Relaxed structures: F-43m AgI(110) on I-42d CuInS2(110)

4 cells of AgI(110) on 3 of CuInS2(110), with [001] along [1-11]; the film is strained by +4.4% and +3.4% in the plane and −5.0% along its normal. The learned potential PET-MAD placed the film on the substrate, for up to three pairs of terminations. DFT then relaxed up to 6 Å on each side of the interface, with the rest of the substrate held and the rest of the film rigid, and the same atoms of each slab alone.

The interface (32 Ag, 36 Cu, 32 I, 36 In and 72 S atoms), relaxed in r2SCAN+rVV10:
208
Lattice="6.7768 0 0 -0.1764 19.1043 0 0 0 53.76" pbc="T T F"
S 1.046 3.769 7.34
S 5.505 10.137 7.34
S 3.187 16.505 7.34
S 5.702 0.843 7.464
S 3.384 7.211 7.464
S 1.066 13.579 7.464
Cu 5.923 2.984 8.141
In 1.35 5.997 8.073
Cu 3.605 9.352 8.141
In 5.809 12.365 8.073
Cu 1.288 15.72 8.141
In 3.491 18.733 8.073
Cu 2.058 3.312 9.322
Cu 6.517 9.68 9.322
Cu 4.199 16.048 9.322
S 4.342 3.916 9.41
S 2.024 10.284 9.41
S 6.483 16.652 9.41
In 0.067 0.03 9.49
In 4.526 6.399 9.49
In 2.209 12.767 9.49
S 2.329 0.976 9.63
S 0.012 7.344 9.63
S 4.471 13.712 9.63
S 1.138 4.064 11.315
S 5.597 10.432 11.315
S 3.279 16.8 11.315
Cu 3.407 -0.001 11.424
In 5.593 3.179 11.424
Cu 1.089 6.367 11.424
In 3.276 9.547 11.424
Cu 5.548 12.735 11.424
In 0.958 15.915 11.424
S 5.591 0.704 11.549
S 3.273 7.072 11.549
S 0.955 13.44 11.549
S 2.187 0.704 13.261
S 6.646 7.072 13.261
S 4.328 13.44 13.261
Cu 0 0 13.374
In 2.229 3.184 13.374
Cu 4.459 6.368 13.374
In -0.088 9.552 13.374
Cu 2.141 12.736 13.374
In 4.371 15.92 13.374
S 4.546 4.072 13.487
S 2.228 10.441 13.487
S -0.09 16.809 13.487
S 5.705 0.888 15.205
S 3.387 7.256 15.205
S 1.069 13.625 15.205
In 3.388 0 15.317
Cu 5.618 3.184 15.317
In 1.071 6.368 15.317
Cu 3.3 9.552 15.317
In 5.53 12.736 15.317
Cu 0.983 15.92 15.317
S 1.028 3.888 15.43
S 5.487 10.256 15.43
S 3.169 16.624 15.43
S 4.416 3.888 17.148
S 2.099 10.256 17.148
S 6.558 16.624 17.148
In 0 0 17.261
Cu 2.229 3.184 17.261
In 4.459 6.368 17.261
Cu -0.088 9.552 17.261
In 2.141 12.736 17.261
Cu 4.371 15.92 17.261
S 2.316 0.888 17.374
S -0.001 7.256 17.374
S 4.458 13.625 17.374
S 1.157 4.072 19.092
S 5.617 10.441 19.092
S 3.299 16.809 19.092
Cu 3.388 0 19.204
In 5.618 3.184 19.204
Cu 1.071 6.368 19.204
In 3.3 9.552 19.204
Cu 5.53 12.736 19.204
In 0.983 15.92 19.204
S 5.575 0.704 19.317
S 3.257 7.072 19.317
S 0.94 13.44 19.317
S 2.187 0.704 21.035
S 6.646 7.072 21.035
S 4.328 13.44 21.035
Cu 0 0 21.148
In 2.229 3.184 21.148
Cu 4.459 6.368 21.148
In -0.088 9.552 21.148
Cu 2.141 12.736 21.148
In 4.371 15.92 21.148
S 4.546 4.072 21.261
S 2.228 10.441 21.261
S -0.09 16.809 21.261
S 5.705 0.888 22.979
S 3.387 7.256 22.979
S 1.069 13.625 22.979
In 3.388 0 23.091
Cu 5.618 3.184 23.091
In 1.071 6.368 23.091
Cu 3.3 9.552 23.091
In 5.53 12.736 23.091
Cu 0.983 15.92 23.091
S 1.028 3.888 23.204
S 5.487 10.256 23.204
S 3.169 16.624 23.204
S 4.439 3.855 24.936
S 2.097 10.291 24.883
S 6.539 16.617 24.922
In 4.447 6.32 25.009
Cu -0.075 9.554 25.03
Cu 4.356 15.91 25.034
In 6.589 19.096 25.027
S 2.295 0.9 25.133
Cu 2.227 3.206 25.057
In 2.14 12.781 25.063
S -0.027 7.248 25.162
S 4.479 13.62 25.155
S 5.641 10.539 26.826
S 3.225 16.766 26.833
S 1.207 4.114 26.916
In 3.393 9.537 26.86
S 5.492 0.715 27.041
In 5.681 3.198 27.003
S 3.159 7.073 27.005
Cu 5.579 12.856 27.002
Cu 3.133 19.032 26.959
Cu 0.942 6.423 27.128
In 0.878 15.975 27.054
S 0.996 13.489 27.157
In 0.207 9.205 28.373
Cu 0.084 18.938 28.385
Cu 4.508 6.153 28.495
Cu 2.399 12.697 28.733
In 2.415 3.034 28.806
S 2.275 0.619 28.873
S 2.25 10.433 28.851
S 4.518 13.436 28.913
In 4.28 15.883 28.89
S 6.52 6.951 28.997
S 4.66 4.007 29.085
S 6.55 16.825 29.102
Ag 5.972 13.419 30.863
Ag 1.104 0.029 31.022
I 3.059 7.507 31.048
I 2.74 16.697 31.149
Ag 0.568 6.17 31.241
I 1.81 3.422 31.549
I 1.895 12.771 31.481
Ag 1.846 9.937 31.621
I 6.064 0.614 33.045
Ag 4.275 2.927 32.952
I 6.019 10.185 33.067
Ag 4.303 12.513 33.12
I 5.828 14.927 33.316
Ag 4.41 17.385 33.331
I 5.78 5.333 33.409
Ag 4.53 7.88 33.415
Ag 1.066 0.466 35.407
I 2.602 2.869 35.406
Ag 1.022 5.242 35.407
I 2.558 7.645 35.406
Ag 0.978 10.018 35.407
I 2.514 12.421 35.406
Ag 0.934 14.794 35.407
I 2.47 17.197 35.406
I 6.012 0.481 37.593
Ag 4.433 2.854 37.595
I 5.968 5.257 37.593
Ag 4.388 7.63 37.595
I 5.924 10.033 37.593
Ag 4.345 12.406 37.595
I 5.88 14.809 37.593
Ag 4.3 17.182 37.595
Ag 1.066 0.466 39.783
I 2.602 2.869 39.781
Ag 1.022 5.242 39.783
I 2.558 7.645 39.781
Ag 0.978 10.018 39.783
I 2.514 12.421 39.781
Ag 0.934 14.794 39.783
I 2.47 17.197 39.781
I 6.012 0.481 41.969
Ag 4.433 2.854 41.971
I 5.968 5.257 41.969
Ag 4.388 7.63 41.971
I 5.924 10.033 41.969
Ag 4.345 12.406 41.971
I 5.88 14.809 41.969
Ag 4.3 17.182 41.971
I 2.512 2.872 44.108
I 2.468 7.648 44.108
I 2.424 12.424 44.108
I 2.38 17.2 44.108
Ag 0.987 0.475 44.269
Ag 0.942 5.251 44.269
Ag 0.898 10.027 44.269
Ag 0.854 14.803 44.269
Ag 5.088 2.793 45.246
Ag 5.044 7.569 45.246
Ag 5 12.345 45.246
Ag 4.956 17.121 45.246
I 5.964 0.42 46.41
I 5.92 5.196 46.41
I 5.876 9.972 46.41
I 5.832 14.748 46.41

The strained slab of F-43m AgI(110) alone (32 Ag and 32 I atoms), relaxed in r2SCAN+rVV10:
64
Lattice="6.7768 0 0 -0.1764 19.1043 0 0 0 28.8" pbc="T T F"
I 2.516 3.429 6.736
I 2.472 8.203 6.735
I 2.428 12.979 6.735
I 2.384 17.758 6.733
Ag 1.796 1.061 8.022
Ag 1.752 5.835 8.021
Ag 1.709 10.611 8.023
Ag 1.666 15.388 8.024
Ag 4.34 2.681 8.711
Ag 4.296 7.456 8.71
Ag 4.252 12.232 8.711
Ag 4.207 17.008 8.71
I 5.932 0.411 8.92
I 5.889 5.187 8.92
I 5.844 9.963 8.92
I 5.8 14.739 8.92
Ag 1.073 0.466 11.064
I 2.609 2.868 11.062
Ag 1.029 5.242 11.064
I 2.565 7.644 11.062
Ag 0.985 10.018 11.064
I 2.521 12.421 11.062
Ag 0.941 14.794 11.064
I 2.477 17.197 11.062
I 6.02 0.48 13.25
Ag 4.44 2.854 13.252
I 5.976 5.256 13.25
Ag 4.396 7.63 13.252
I 5.931 10.033 13.25
Ag 4.352 12.406 13.252
I 5.887 14.809 13.25
Ag 4.308 17.182 13.252
Ag 1.073 0.466 15.44
I 2.609 2.868 15.438
Ag 1.029 5.242 15.44
I 2.565 7.644 15.438
Ag 0.985 10.018 15.44
I 2.521 12.421 15.438
Ag 0.941 14.794 15.44
I 2.477 17.197 15.438
I 6.02 0.48 17.626
Ag 4.44 2.854 17.627
I 5.976 5.256 17.626
Ag 4.396 7.63 17.627
I 5.931 10.033 17.626
Ag 4.352 12.406 17.627
I 5.887 14.809 17.626
Ag 4.308 17.182 17.627
I 2.519 2.872 19.765
I 2.475 7.648 19.765
I 2.431 12.424 19.765
I 2.387 17.2 19.765
Ag 0.994 0.475 19.926
Ag 0.95 5.251 19.926
Ag 0.906 10.027 19.926
Ag 0.862 14.803 19.926
Ag 5.095 2.792 20.903
Ag 5.051 7.568 20.903
Ag 5.007 12.344 20.903
Ag 4.963 17.12 20.903
I 5.971 0.419 22.067
I 5.927 5.196 22.067
I 5.883 9.972 22.067
I 5.839 14.748 22.067
